Hf4Zn2In5 (P2/m)

Hf4Zn2In5 was derived from Zr4Zn2In5 (P2/m; itself a constructed crystal) by replacing Zr by Hf.

The geometry is from r2SCAN (500 eV cutoff) under symmetry constraints. Values from the hybrid HSE06 and PBEsol follow a separate relaxation.

Computing times, on virtual CPUs of a shared AMD EPYC server
Method | k-points | One run
r2SCAN | 4×9×3 | 75 s on 1 CPU
PBEsol | 4×9×3 | 56 s on 1 CPU
r2SCAN+SOC | 4×9×3 | 72 s on 4 CPUs
HSE06 | 4×9×3 | 63 s on 6 CPUs
One run is the wall time to compute the 11-atom cell from scratch, at fixed geometry with those k-points, plus any analysis of its bands, orbitals and charges, which differs between methods.

HSE06 tends to make a metal's bands too wide and its moments too large, so a GGA is often nearer to measurement. The density of states is a broadened average over interpolated bands, and can be 20% or more from the value at the Fermi level itself.

The crystal is monoclinic (P2/m). Its primitive cell in extended XYZ format, in Å:
11
Lattice="7.4952 0 -0.0616 0 3.1485 0 -0.7215 0 9.499" pbc="T T T"
Zn 3.004 1.574 3.493
Zn 3.77 1.574 5.944
Hf 1.457 0 5.282
Hf 5.317 0 4.155
Hf 2.386 0 1.183
Hf 4.387 0 8.254
In 0 1.574 0
In 0.231 1.574 2.96
In 6.542 1.574 6.478
In 1.805 1.574 7.967
In 4.968 1.574 1.47

At 0 K, PBEsol finds no imaginary vibration at the zone centre.

Property | Method and value
Formation energy (eV/atom) | r2SCAN gives −0.256, HSE06 gives −0.235, PBEsol gives −0.223
Volume per atom (Å³) | r2SCAN gives 20.37, HSE06 gives 20.58, PBEsol gives 19.90
Bulk modulus (GPa) | r2SCAN gives 102, HSE06 gives 99, PBEsol gives 104
Density of states within 0.4 eV of E_F (states/eV per atom) | r2SCAN gives 0.36, HSE06 gives 0.29, PBEsol gives 0.43
Shear modulus (GPa) | r2SCAN gives 60, HSE06 gives 62, PBEsol gives 60
Debye temperature from elasticity (K) | r2SCAN gives 289, HSE06 gives 293, PBEsol gives 288

It has no band gap in r2SCAN, and the states at the Fermi level are mainly Hf d. It has none in HSE06 either.